Relaxed structures: Ag3Sn with Au on 7 of 18 Ag sites

The cell and atoms relaxed within their starting symmetry. The learned potential PET-MAD chose the sites of any additives.

The crystal (Ag11Au7Sn6), relaxed in r2SCAN:
24
Lattice="7.1523 -0.043 0.0699 3.2447 6.9051 -0.0093 0.66 1.5179 9.1518" pbc="T T T"
Ag 4.59 5.003 0.305
Au 2.328 3.111 0.541
Sn 6.593 2.82 1.099
Ag 4.195 0.988 1.286
Ag 1.343 0.643 1.838
Sn 9.343 5.68 2.003
Au 6.472 5.396 2.589
Ag 4.181 3.543 2.784
Ag 8.503 3.162 3.416
Au 6.181 1.31 3.619
Sn 3.32 1.01 4.152
Ag 4.162 6.112 4.296
Ag 8.507 5.713 4.897
Sn 6.1 3.916 5.065
Au 3.241 3.606 5.609
Ag 0.93 1.748 5.807
Ag 5.268 1.39 6.438
Au 6.18 6.441 6.62
Sn 3.288 6.133 7.186
Ag 8.069 4.283 7.364
Ag 5.264 3.949 7.948
Sn 2.887 2.135 8.118
Au 7.18 1.814 8.694
Au 8.074 6.841 8.895
